Relaxed point defects in YSc3O6 (Ia-3)

Each is one defect in a periodic cell, named by the atoms that it adds and removes. Nearby atoms may have rearranged, and its site needn't be the most stable one. Unless it was free, the lattice is the bulk crystal's, which may come from another functional.

Ge in place of one Y atom (GeO48Sc24Y7, charge +1), relaxed in r2SCAN:
80
Lattice="0 0 -10.0318 0 10.0318 0 10.0318 0 0" pbc="T T T"
Sc 7.562 2.132 -10.006
Sc 2.49 2.801 -9.986
O 8.732 8.807 -9.238
O 3.57 1.341 -9.009
O 6.532 3.688 -9.019
O 1.464 6.406 -9.017
O 9.233 1.295 -8.813
O 1.025 3.572 -8.696
O 6.043 6.538 -8.739
O 3.918 8.562 -8.716
O 1.225 9.233 -8.737
O 6.405 1.018 -8.571
O 8.71 6.111 -8.568
O 3.692 3.997 -8.54
Sc 0.026 7.564 -7.905
Sc 5.043 2.519 -7.836
Sc 7.898 10.004 -7.568
Sc 2.801 0.05 -7.542
Sc 2.197 5.043 -7.515
Sc 7.23 5.033 -7.535
Sc 0.048 2.492 -7.235
Sc 4.998 7.53 -7.236
O 1.34 1.027 -6.463
O 8.731 3.987 -6.543
O 3.687 6.055 -6.497
O 6.341 9.015 -6.541
O 9.011 8.565 -6.412
O 3.996 1.496 -6.342
O 6.054 3.54 -6.348
O 1.015 6.535 -6.348
O 8.563 1.319 -6.116
O 6.489 6.343 -6.06
O 1.494 3.692 -6.038
O 3.494 8.733 -6.047
Sc 7.51 7.832 -5.051
Y -0.001 -0.001 -5.019
Y 5.015 0.002 -5.021
Sc 2.52 2.199 -4.99
Sc 7.529 2.798 -5.038
Y 5.013 5.015 -5.022
Y 10.029 5.014 -5.02
Sc 2.499 7.23 -5.004
O 6.536 1.298 -3.99
O 3.539 3.689 -3.98
O 8.532 6.337 -4.004
O 1.467 8.711 -3.924
O 9.013 3.493 -3.694
O 3.975 6.49 -3.693
O 6.033 8.535 -3.697
O 1.018 1.467 -3.629
O 8.689 9.004 -3.577
O 3.687 1.016 -3.499
O 6.341 3.976 -3.547
O 1.297 6.043 -3.499
Sc 5.032 2.5 -2.805
Sc 9.98 7.538 -2.809
Sc 2.129 0.027 -2.471
Sc 2.798 4.998 -2.504
Sc 7.832 4.985 -2.526
Sc 7.23 9.982 -2.497
Sc 4.985 7.51 -2.204
Sc 10.002 2.467 -2.136
O 1.317 3.921 -1.473
O 6.337 6.033 -1.503
O 3.623 9.012 -1.47
O 8.807 0.796 -1.297
O 6.109 1.468 -1.324
O 3.986 3.493 -1.302
O 9.002 6.459 -1.347
O 0.794 8.733 -1.23
O 8.564 3.623 -1.023
O 3.496 6.343 -1.021
O 6.458 8.69 -1.032
O 1.294 1.224 -0.802
Sc 7.537 7.229 -0.054
Y 5.014 -0.001 -0.003
Y 5.015 5.016 -0.004
Y 10.029 5.015 -0.004
Sc 2.464 7.9 -0.032
Ge 0.001 10.028 -0.003

Ge in place of one Y atom (GeO96Sc48Y15, charge -1), relaxed in r2SCAN:
160
Lattice="-10.0318 -10.0318 0 -10.0318 0 -10.0318 0 -10.0318 -10.0318" pbc="T T T"
O -11.54 -11.375 -19.004
O -14.025 -13.562 -18.742
O -16.365 -16.066 -18.573
Sc -12.846 -15.045 -17.556
Sc -12.212 -10.027 -17.584
Sc -10.035 -7.537 -17.26
Sc -15.038 -12.534 -17.247
O -16.366 -14.021 -16.531
O -13.72 -11.052 -16.53
O -8.704 -9.005 -16.526
O -16.065 -18.573 -16.365
O -14.021 -16.531 -16.366
O -11.046 -11.517 -16.36
O -18.573 -16.365 -16.066
O -13.559 -13.724 -16.067
O -11.51 -8.706 -16.057
Sc -12.536 -12.225 -15.052
Y -10.03 -10.032 -15.052
Sc -12.534 -17.247 -15.038
Y -15.047 -15.047 -15.047
Sc -17.556 -12.846 -15.045
Sc -7.52 -7.827 -15.049
O -13.562 -18.742 -14.024
O -16.531 -16.366 -14.021
O -11.516 -13.722 -14.023
O -8.543 -11.352 -14.023
O -13.564 -8.709 -14.024
O -11.052 -16.53 -13.72
O -16.067 -13.559 -13.724
O -14.023 -11.516 -13.722
O -9.006 -8.547 -13.723
O -11.053 -6.503 -13.726
O -13.723 -16.067 -13.559
O -18.742 -14.025 -13.562
O -8.708 -14.024 -13.564
O -11.351 -11.05 -13.556
O -6.337 -9.009 -13.56
Sc -15.044 -17.556 -12.846
Sc -10.031 -12.54 -12.85
Sc -12.224 -15.052 -12.535
Sc -17.247 -15.038 -12.534
Sc -12.849 -10.031 -12.54
Sc -7.829 -10.032 -12.539
Sc -2.803 -10.027 -12.526
Sc -12.236 -5.014 -12.543
Sc -10.025 -17.583 -12.212
Sc -15.052 -12.535 -12.224
Sc -5.013 -12.542 -12.236
Sc -10.03 -7.523 -12.234
O -11.373 -19.006 -11.536
O -8.706 -16.056 -11.511
O -13.722 -14.023 -11.516
O -6.339 -11.056 -11.515
O -16.36 -11.045 -11.517
O -11.353 -9.009 -11.516
O -8.711 -6.04 -11.519
O -11.05 -13.557 -11.351
O -19.003 -11.54 -11.377
O -9.009 -11.517 -11.353
O -4.006 -8.551 -11.356
O -14.023 -8.543 -11.352
O -6.039 -6.499 -11.354
O -11.058 -3.536 -11.359
O -16.53 -13.719 -11.052
O -6.502 -13.725 -11.054
O -3.536 -11.359 -11.059
O -8.546 -8.71 -11.053
O -11.515 -6.339 -11.057
O -11.517 -16.361 -11.045
O -13.556 -11.352 -11.05
Ge -10.035 -20.059 -10.032
Sc -7.537 -17.26 -10.035
Y -10.031 -15.051 -10.031
Sc -12.539 -12.85 -10.031
Sc -17.585 -12.211 -10.025
Sc -7.523 -12.233 -10.03
Y -15.051 -10.031 -10.031
Y -10.031 -10.031 -10.031
Y -5.01 -10.032 -10.031
Sc -2.479 -7.851 -10.037
Sc -12.539 -7.829 -10.032
Sc -7.523 -7.213 -10.032
Y -10.031 -5.011 -10.032
Y -5.015 -5.015 -10.031
Sc -12.526 -2.803 -10.027
O -8.547 -13.723 -9.006
O -11.516 -11.353 -9.01
O -16.526 -8.704 -9.005
O -6.505 -8.711 -9.013
O -13.56 -6.338 -9.009
O -3.532 -6.343 -9.011
O -8.546 -3.702 -9.017
O -9.005 -16.526 -8.704
O -14.023 -13.564 -8.708
O -16.055 -11.511 -8.707
O -6.039 -11.519 -8.711
O -11.053 -8.546 -8.71
O -1.053 -8.529 -8.692
O -9.012 -6.506 -8.711
O -11.356 -4.008 -8.552
O -11.351 -14.023 -8.543
O -8.709 -11.053 -8.546
O -13.723 -9.007 -8.547
O -3.701 -9.017 -8.545
O -6.341 -6.04 -8.546
O -8.689 -1.058 -8.524
Sc -10.038 -2.478 -7.851
Sc -10.032 -12.539 -7.829
Sc -15.049 -7.521 -7.827
Sc -5.011 -7.527 -7.838
Sc -7.827 -15.049 -7.521
Sc -17.26 -10.036 -7.537
Sc -12.233 -10.031 -7.524
Sc -7.213 -10.032 -7.523
Sc -7.839 -5.011 -7.527
Sc -2.815 -5.024 -7.528
Sc -10.032 -7.523 -7.213
Sc -5.018 -2.506 -7.217
O -13.725 -11.054 -6.502
O -8.711 -9.013 -6.506
O -11.354 -6.039 -6.499
O -1.32 -6.038 -6.502
O -6.339 -3.995 -6.504
O -9.009 -13.56 -6.338
O -11.056 -11.515 -6.339
O -6.04 -8.546 -6.341
O -3.996 -6.504 -6.339
O -9.011 -3.532 -6.343
O -6.498 -11.354 -6.04
O -11.519 -8.711 -6.04
O -8.546 -6.341 -6.04
O -3.531 -3.697 -6.042
O -6.5 -1.321 -6.038
Sc -12.542 -12.236 -5.014
Y -10.032 -10.031 -5.011
Y -5.016 -10.032 -5.015
Sc -7.527 -7.838 -5.01
Sc -2.506 -7.217 -5.018
Y -10.031 -5.015 -5.016
Y -5.015 -5.015 -5.015
Y 0 -5.016 -5.016
Sc -7.528 -2.815 -5.025
Y -5.015 0.001 -5.016
O -8.551 -11.356 -4.008
O -6.504 -6.339 -3.996
O -1.49 -3.698 -3.997
O -9.017 -8.545 -3.701
O -6.042 -3.531 -3.697
O -3.997 -1.49 -3.698
O -11.358 -11.058 -3.535
O -6.344 -9.011 -3.532
O -3.697 -6.043 -3.532
Sc -10.026 -12.526 -2.803
Sc -5.024 -7.529 -2.815
Sc -7.852 -10.039 -2.478
Sc -7.217 -5.018 -2.507
O -3.698 -3.997 -1.491
O -6.039 -6.502 -1.321
O -8.528 -8.69 -1.054
Y -5.015 -5.016 0

Ge in place of one Y atom (GeO96Sc48Y15, atomic moments summing to 0.8 μB), relaxed in r2SCAN:
160
Lattice="-10.0318 -10.0318 0 -10.0318 0 -10.0318 0 -10.0318 -10.0318" pbc="T T T"
O -11.421 -11.304 -19.145
O -14.019 -13.549 -18.751
O -16.372 -16.068 -18.576
Sc -12.843 -15.036 -17.56
Sc -12.188 -10.047 -17.594
Sc -15.046 -12.535 -17.251
Sc -10.013 -7.541 -17.264
O -16.37 -14.02 -16.529
O -13.72 -11.05 -16.544
O -8.703 -9.009 -16.521
O -16.068 -18.576 -16.372
O -14.02 -16.529 -16.37
O -11.053 -11.511 -16.406
O -18.576 -16.372 -16.068
O -13.565 -13.723 -16.075
O -11.514 -8.709 -16.105
Sc -12.542 -12.228 -15.061
Y -10.036 -10.032 -15.053
Sc -12.535 -17.251 -15.046
Y -15.049 -15.049 -15.049
Sc -17.56 -12.843 -15.037
Sc -7.518 -7.83 -15.043
O -13.549 -18.751 -14.019
O -16.529 -16.37 -14.02
O -11.524 -13.728 -14.03
O -8.552 -11.353 -14.024
O -13.556 -8.714 -14.029
O -11.05 -16.545 -13.72
O -16.075 -13.565 -13.723
O -14.03 -11.524 -13.728
O -9.01 -8.551 -13.724
O -11.054 -6.506 -13.73
O -13.722 -16.075 -13.565
O -8.713 -14.03 -13.556
O -11.359 -11.057 -13.575
O -6.334 -9.01 -13.557
O -18.75 -14.019 -13.549
Sc -10.037 -12.542 -12.852
Sc -15.036 -17.56 -12.843
Sc -12.228 -15.061 -12.542
Sc -17.251 -15.046 -12.535
Sc -2.799 -10.051 -12.523
Sc -12.852 -10.037 -12.542
Sc -7.833 -10.033 -12.538
Sc -12.233 -5.02 -12.545
Sc -10.047 -17.594 -12.188
Sc -15.061 -12.542 -12.228
Sc -5.02 -12.545 -12.233
Sc -10.03 -7.525 -12.231
O -8.709 -16.105 -11.513
O -13.729 -14.03 -11.524
O -16.406 -11.053 -11.511
O -6.339 -11.053 -11.513
O -11.354 -9.014 -11.521
O -8.71 -6.039 -11.512
O -11.304 -19.144 -11.421
O -11.057 -13.574 -11.359
O -9.015 -11.521 -11.354
O -14.024 -8.552 -11.353
O -3.958 -8.55 -11.355
O -11.055 -3.542 -11.361
O -19.145 -11.421 -11.305
O -6.034 -6.507 -11.35
O -11.511 -16.405 -11.053
O -6.507 -13.729 -11.054
O -13.575 -11.36 -11.057
O -3.542 -11.361 -11.055
O -11.513 -6.339 -11.054
O -16.545 -13.719 -11.05
O -8.543 -8.709 -11.049
Sc -12.523 -2.799 -10.051
Sc -7.54 -17.265 -10.013
Y -10.031 -15.053 -10.036
Sc -12.542 -12.852 -10.036
Sc -17.595 -12.188 -10.047
Sc -7.526 -12.231 -10.03
Y -15.053 -10.036 -10.031
Y -10.032 -10.032 -10.032
Y -5.01 -10.027 -10.032
Sc -2.469 -7.876 -10.017
Sc -12.538 -7.833 -10.034
Sc -7.522 -7.212 -10.027
Y -10.032 -5.01 -10.027
Y -5.016 -5.016 -10.032
O -8.551 -13.724 -9.01
O -11.521 -11.354 -9.014
O -16.521 -8.702 -9.008
O -6.488 -8.704 -9.007
O -13.557 -6.334 -9.01
O -3.519 -6.344 -9.014
O -8.552 -3.658 -9.01
O -0.919 -8.643 -8.759
O -9.009 -16.521 -8.702
O -14.03 -13.556 -8.714
O -16.105 -11.513 -8.709
O -6.039 -11.511 -8.71
O -11.049 -8.543 -8.71
O -9.007 -6.489 -8.704
O -11.353 -14.024 -8.552
O -13.724 -9.01 -8.551
O -3.658 -9.01 -8.552
O -11.355 -3.959 -8.55
O -8.759 -0.919 -8.642
O -8.709 -11.049 -8.543
O -6.335 -6.033 -8.54
Sc -10.017 -2.47 -7.875
Sc -10.033 -12.538 -7.833
Sc -15.043 -7.519 -7.83
Sc -5.002 -7.521 -7.835
Sc -7.83 -15.044 -7.519
Sc -17.265 -10.012 -7.54
Sc -12.231 -10.03 -7.526
Sc -7.212 -10.026 -7.521
Sc -7.835 -5.002 -7.522
Sc -2.813 -5.017 -7.528
Sc -10.027 -7.521 -7.212
Sc -5.028 -2.503 -7.221
O -13.73 -11.053 -6.506
O -8.704 -9.007 -6.489
O -11.35 -6.033 -6.507
O -1.313 -6.044 -6.515
O -6.341 -3.988 -6.498
O -9.01 -13.557 -6.334
O -11.053 -11.512 -6.339
O -6.033 -8.539 -6.335
O -3.988 -6.498 -6.341
O -9.014 -3.519 -6.344
O -6.507 -11.35 -6.034
O -11.512 -8.71 -6.039
O -8.54 -6.335 -6.033
O -3.534 -3.694 -6.043
O -6.514 -1.313 -6.044
Sc -12.545 -12.233 -5.021
Y -10.027 -10.032 -5.01
Y -5.016 -10.031 -5.016
Sc -7.521 -7.835 -5.002
Sc -2.504 -7.221 -5.027
Y -10.031 -5.016 -5.016
Y -5.015 -5.015 -5.015
Y 0 -5.016 -5.016
Sc -7.529 -2.813 -5.017
Y -5.016 0 -5.016
O -8.55 -11.355 -3.959
O -6.498 -6.341 -3.988
O -1.488 -3.691 -3.996
O -9.01 -8.553 -3.658
O -6.043 -3.534 -3.694
O -3.996 -1.488 -3.692
O -11.361 -11.055 -3.543
O -6.344 -9.014 -3.519
O -3.694 -6.043 -3.535
Sc -10.051 -12.523 -2.799
Sc -5.017 -7.529 -2.813
Sc -7.875 -10.016 -2.469
Sc -7.221 -5.027 -2.503
O -3.692 -3.996 -1.487
O -6.044 -6.514 -1.313
O -8.642 -8.759 -0.919
Y -5.016 -5.016 0
Ge 0 0 0
